Relaxed structures: amorphous Fe65P17B13Co5

A learned potential made each cell by melting and quenching, and DFT then relaxed it at 0 K.

A cell of the glass, with its volume free (B13Co5Fe63P16), relaxed in r2SCAN:
97
Lattice="10.1669 0 0 0 10.1669 0 0 0 10.1669" pbc="T T T"
P 0.653 2.592 0.046
Fe 0.672 0.265 0.088
Fe 4.117 3.826 0.19
P 1.063 7.699 0.163
Fe 9.119 8.567 0.281
Fe 8.391 1.895 0.383
Fe 4.946 6.281 0.492
P 7.274 10.014 0.461
P 8.007 5.046 0.583
Fe 2.513 5.889 0.716
Fe 2.816 1.84 0.76
Fe 5.701 1.952 0.804
Co 7.316 7.061 1.091
Fe 2.911 8.566 1.112
Fe 9.977 6.167 1.359
Fe 1.378 4.064 1.716
Fe 6.169 4.267 1.744
Fe 5.539 8.733 1.664
B 4.264 2.774 1.987
Co 9.044 3.697 2.018
P 2.096 0.191 2.14
Fe 0.435 1.686 2.089
B 7.2 2.603 2.235
B 8.879 7.753 2.219
Fe 8.971 10.007 2.208
P 3.778 7.064 2.423
Fe 0.697 8.573 2.411
Fe 4.271 0.629 2.47
Fe 6.759 0.624 2.487
Fe 3.816 4.703 2.694
B 8.655 1.837 2.851
Fe 7.979 5.64 2.873
Fe 1.682 6.473 2.977
Fe 5.712 6.438 3.114
B 0.2 5.057 3.231
Fe 2.655 2.533 3.285
Fe 7.255 8.353 3.342
Fe 5.391 2.415 3.8
B 2.021 4.471 3.806
Fe 3.21 8.943 3.855
Fe 0.281 3.153 4.042
Fe 9.582 6.868 3.998
Fe 1.076 0.597 4.247
P 5.828 4.549 4.241
Fe 7.737 3.166 4.312
P 9.435 9.057 4.272
B 9.212 4.838 4.518
Co 8.076 0.569 4.555
Fe 3.306 6.277 4.646
Fe 5.529 10.127 4.651
P 3.453 1.096 4.805
P 5.509 7.861 4.804
Fe 1.252 8.197 4.972
Fe 7.518 5.808 5.183
Fe 3.834 3.844 5.26
Fe 1.025 5.31 5.429
B 6.535 1.629 5.474
Fe 7.711 8.198 5.644
P 9.984 1.869 5.729
Fe 1.88 2.808 6.13
Fe 5.199 5.8 6.091
Fe 3.8 7.996 6.319
Fe 9.039 4.094 6.443
Fe 9.67 9.875 6.429
Co 4.734 1.618 6.521
Fe 2.222 10.104 6.461
Fe 6.496 3.703 6.618
Fe 9.648 6.79 6.57
Fe 8.064 1.833 6.705
B 5.935 7.997 6.84
P 1.724 7.328 6.903
Co 6.89 10.017 6.881
Fe 2.86 5.392 7.12
Fe 7.245 6.264 7.467
Fe 4.263 3.612 7.835
P 0.327 5.067 7.836
P 8.487 8.34 7.769
Fe 4.754 9.66 7.766
Fe 10.149 2.167 8.011
B 0.826 0.307 8.098
Fe 5.027 6.706 8.261
Fe 0.508 8.536 8.318
Fe 2.288 1.907 8.385
B 8.14 2.883 8.409
Fe 6.462 1.699 8.54
Fe 8.73 0.289 8.728
Fe 2.789 7.288 8.877
Fe 2.67 9.762 8.964
P 4.314 1.469 9.14
Fe 6.584 4.172 9.147
B 3.609 5.393 9.103
Fe 8.942 6.508 9.139
Fe 1.928 4.18 9.175
Fe 6.704 8.373 9.183
Fe 9.376 4.029 9.457
B 6.739 6.258 9.467
P 4.51 8.543 9.736

A cell of the glass, with its volume free (B13Co5Fe67P18), relaxed in r2SCAN:
103
Lattice="10.4138 0 0 0 10.4138 0 0 0 10.4138" pbc="T T T"
P 0.291 1.513 0.13
P 0.774 5.087 0.097
Fe 8.536 7.495 0.052
P 4.032 3.138 0.26
Fe 8.66 4.783 0.317
P 3.868 7.424 0.26
Fe 2.016 8.768 0.456
Fe 9.654 9.897 0.616
Fe 5.562 1.537 0.81
Fe 8.293 2.299 0.771
Fe 1.432 3.094 1.105
Fe 6.841 5.891 1.625
Fe 2.165 6.536 1.609
B 4.041 0.272 1.712
B 7.03 3.718 1.677
Fe 1.697 0.289 1.778
B 8.856 6.34 1.8
Fe 10.378 7.868 1.797
P 8.015 0.259 2.011
Fe 5.049 3.852 2.112
Fe 3.937 8.68 2.125
Co 3.362 2.156 2.159
Fe 0.18 5.36 2.164
Fe 4.448 6.182 2.306
Fe 8.039 8.332 2.303
Fe 9.874 1.476 2.367
Fe 5.979 10.007 2.592
B 5.045 1.36 2.897
Fe 8.628 4.139 2.853
P 5.935 7.751 2.899
P 0.272 3.396 2.979
Fe 2.468 4.356 2.983
Fe 7.054 2.074 3.098
Fe 1.906 8.614 3.259
P 0.522 0.007 3.684
Fe 3.386 0.247 3.847
P 0.863 6.649 3.794
Fe 1.717 2.052 3.919
Fe 6.584 4.505 3.852
Fe 8.92 6.444 3.865
Fe 8.506 0.053 4.223
P 4.349 4.802 4.203
Co 4.609 2.553 4.396
Fe 2.973 6.696 4.406
Fe 10.161 8.504 4.6
Fe 4.603 8.828 4.625
Fe 9.292 2.371 4.669
Fe 7.245 8.326 4.745
Co 5.395 6.587 4.82
Fe 5.802 0.472 4.986
Fe 0.119 4.652 4.954
B 7.286 6.236 5.063
P 6.774 2.621 5.345
Fe 2.667 4.051 5.468
Fe 2.207 9.05 5.605
Fe 0.399 0.537 5.823
Fe 8.113 4.556 5.792
P 0.95 2.678 5.952
Fe 3.004 1.322 6.093
Fe 5.322 4.219 6.22
P 8.783 9.203 6.214
Fe 1.382 6.608 6.359
Fe 8.881 6.863 6.36
P 3.974 7.586 6.427
Fe 8.049 0.871 6.573
B 9.792 5.117 6.91
Fe 6.45 6.608 6.966
Fe 6.592 9.1 7.019
Fe 4.219 9.905 7.03
B 5.894 0.679 7.079
Fe 9.433 2.951 7.123
Fe 0.3 8.675 7.252
B 1.808 10.272 7.271
P 3.532 3.22 7.383
Fe 1.242 4.444 7.436
Fe 3.589 5.574 7.515
B 10.059 0.273 7.613
Fe 6.839 2.697 7.704
Fe 1.268 1.864 8.131
Co 8.145 4.945 8.246
Fe 2.532 8.414 8.179
P 5.697 4.863 8.318
B 6.997 0.557 8.383
B 2.932 0.15 8.575
Fe 10.129 6.196 8.631
Fe 4.756 7.441 8.609
Fe 8.724 9.241 8.585
Fe 4.712 1.553 8.681
Fe 8.967 1.225 9.009
B 8.192 3.158 9.213
Fe 0.885 10.217 9.221
Fe 2.431 3.789 9.336
Fe 2.13 6.393 9.328
P 6.669 8.407 9.273
Fe 10.211 3.422 9.397
B 6.949 1.797 9.602
Co 6.74 6.244 9.654
P 0.231 8.126 9.674
Fe 6.343 3.718 10.133
Fe 4.557 9.68 10.18
Fe 4.434 5.325 10.284
Fe 2.916 1.125 10.353
Fe 7.154 10.272 10.409

A cell of the glass, with its volume free (B13Co5Fe63P16), relaxed in r2SCAN:
97
Lattice="10.1763 0 0 0 10.1763 0 0 0 10.1763" pbc="T T T"
Fe 6.378 7.464 0.052
Fe 1.668 3.798 0.346
P 0.749 7.602 0.561
P 6.033 3.936 0.783
Fe 8.665 8.024 0.801
Fe 2.868 1.062 0.911
P 0.91 10.046 0.996
Fe 4.385 9.197 1.074
B 7.288 0.939 1.339
Fe 0.287 1.923 1.268
P 9.741 3.98 1.423
Fe 7.867 5.504 1.414
Fe 3.849 3.748 1.505
Fe 5.214 1.692 1.576
Fe 5.212 6.068 1.564
B 2.435 5.293 1.742
Fe 0.422 5.907 1.788
Fe 2.775 7.309 1.839
Fe 7.898 2.779 1.866
B 7.05 7.255 1.962
Fe 8.983 0.014 2.07
Fe 6.447 9.233 2.228
B 2.643 9.361 2.296
Fe 0.656 8.455 2.646
B 3.074 2.12 2.705
Fe 1.625 3.689 2.9
Fe 1.477 0.734 3.101
Fe 6.268 4.233 3.097
P 4.304 8.165 3.233
Fe 3.817 5.438 3.336
Fe 6.663 1.363 3.445
Fe 8.762 7.189 3.368
Fe 4.024 0.366 3.46
Fe 9.136 4.651 3.497
Fe 9.684 2.202 3.706
Fe 1.433 6.122 3.781
Fe 6.16 6.884 3.765
P 7.908 9.501 3.927
Fe 4.332 3.025 4.017
B 7.774 3.067 4.005
Fe 2.312 8.804 4.48
B 0.365 7.762 4.576
Fe 9.961 9.853 4.645
B 0.616 4.063 4.734
Fe 5.882 9.14 4.696
Fe 2.125 2.349 4.796
P 5.24 5.081 5.107
Co 7.484 5.535 5.108
Co 3.83 7.025 5.217
P 5.173 1.252 5.256
Fe 2.538 4.774 5.488
Fe 9.986 5.942 5.486
Fe 7.682 0.927 5.577
Fe 6.447 3.128 5.577
Co 8.134 8.019 5.591
B 1.694 7.057 5.696
Fe 8.797 3.699 5.778
P 9.856 1.644 5.952
Fe 1.653 0.305 6.119
Fe 4.194 9.581 6.25
Fe 5.939 7.155 6.547
Co 0.166 8.201 6.511
Fe 4.375 3.589 6.653
Co 0.781 3.393 6.773
P 6.594 9.5 6.854
P 2.698 2.256 7.104
P 3.545 6.163 7.279
Fe 8.45 6.17 7.309
Fe 2.532 8.113 7.277
Fe 9.087 10.123 7.314
Fe 0.983 5.959 7.516
Fe 5.557 1.22 7.58
Fe 8.204 2.309 7.675
B 9.388 4.4 7.814
P 6.152 3.458 7.933
Fe 3.074 0.389 8.211
Fe 2.706 4.276 8.189
P 0.991 9.663 8.183
Fe 7.734 8.359 8.323
B 6.686 6.505 8.386
Fe 5.019 8.633 8.444
B 0.749 4.16 8.67
Fe 10.01 7.801 8.782
Fe 4.96 5.478 8.856
Fe 1.155 1.875 8.963
Fe 7.409 4.705 9.257
Fe 4.021 2.73 9.38
B 8.124 6.665 9.437
Fe 9.31 3.116 9.585
P 4.747 0.576 9.662
Fe 9.784 5.552 9.704
Fe 2.162 6.068 9.749
Fe 8.989 0.509 9.752
Fe 6.785 2.093 9.766
Fe 2.327 8.83 9.845
Fe 6.759 9.836 10.049
P 4.073 7.272 10.095

A cell of the glass, with its volume free (B13Co5Fe67P18), relaxed in r2SCAN:
103
Lattice="10.4012 0 0 0 10.4012 0 0 0 10.4012" pbc="T T T"
Fe 0.989 6.13 0.086
Fe 3.558 8.06 0.138
P 4.577 2.256 0.364
Fe 5.982 8.234 0.375
Co 2.089 10.377 0.355
Fe 4.565 0.034 0.487
P 4.869 6.234 0.846
Fe 3.905 4.26 1.047
B 6.599 10.145 0.966
B 1.146 1.823 1.177
Fe 9.481 7.657 1.182
B 9.91 2.773 1.404
Fe 7.297 6.545 1.473
Fe 8.269 1.185 1.609
Fe 6.859 3.393 1.649
Co 9.424 4.924 1.716
Fe 1.445 3.964 1.762
Fe 10.214 10.172 1.793
Fe 1.731 8.401 1.928
Fe 3.051 2.008 2.024
B 5.422 9.407 2.131
B 1.693 0.401 2.263
P 0.738 6.292 2.298
Fe 5.799 1.108 2.408
Fe 7.621 9.094 2.418
Fe 4.061 7.75 2.564
Co 3.496 10.099 2.779
Fe 5.506 5.529 2.907
Fe 2.925 5.576 3.026
Fe 0.487 1.889 3.138
P 4.435 3.575 3.109
P 7.733 5.063 3.23
Fe 8.882 3.154 3.265
B 7.425 1.851 3.377
P 9.668 8.813 3.37
P 6.179 7.616 3.45
Fe 9.206 6.749 3.89
Co 1.192 9.733 3.944
Fe 8.999 0.541 4.018
Fe 0.4 4.85 3.956
P 2.387 1.085 4.213
Fe 2.276 3.323 4.195
Fe 5.339 9.545 4.336
Fe 4.488 1.673 4.363
Fe 6.499 3.452 4.374
Fe 1.555 7.201 4.378
P 3.143 8.904 4.644
B 10.243 3.019 4.731
Fe 7.705 8.728 4.885
B 2.109 5.246 5.044
Fe 4.112 6.876 4.967
Fe 6.737 1.078 5.118
Fe 6.652 6.148 5.141
Fe 4.194 4.397 5.274
Fe 8.782 4.863 5.387
Fe 10.057 8.627 5.59
Fe 0.591 1.212 5.667
Fe 8.615 2.622 5.92
B 8.564 7.071 5.892
Fe 3.037 1.916 6.271
Fe 0.967 3.763 6.265
P 5.307 2.489 6.371
Fe 0.226 6.263 6.453
P 6.523 9.773 6.506
Fe 8.621 0.427 6.609
Fe 1.946 8.528 6.621
Fe 4.127 9.974 6.637
Fe 2.67 5.962 6.768
Fe 6.56 4.456 6.865
P 4.837 5.917 7.033
Fe 6.352 7.55 7.028
P 0.147 9.87 7.388
Fe 8.441 8.673 7.496
Fe 8.28 6.179 7.681
Fe 7.067 2.348 7.829
Fe 3.983 3.871 7.786
Fe 9.297 4.062 7.783
B 2.182 2.677 7.899
Fe 0.086 2.029 7.964
Fe 3.987 7.849 8.01
Fe 1.974 0.59 8.077
Fe 1.556 4.576 8.385
Fe 4.359 1.609 8.517
P 1.801 7.034 8.511
B 7.468 4.39 8.702
B 10.231 5.659 8.674
Fe 6.027 9.644 8.795
P 8.426 0.88 8.876
Fe 10.05 7.701 8.957
P 3.592 9.825 8.989
Fe 6.024 6.193 9.109
Fe 3.596 5.743 9.386
P 7.798 7.597 9.546
Fe 5.77 3.869 9.714
Fe 2.368 2.484 9.936
Fe 8.638 5.513 10.01
Fe 6.542 1.382 10.15
Fe 8.379 3.005 10.082
Co 0.172 3.783 10.081
Fe 10.218 1.197 10.207
P 0.311 9.296 10.248
B 2.196 4.496 10.35
Fe 8.338 9.599 10.311
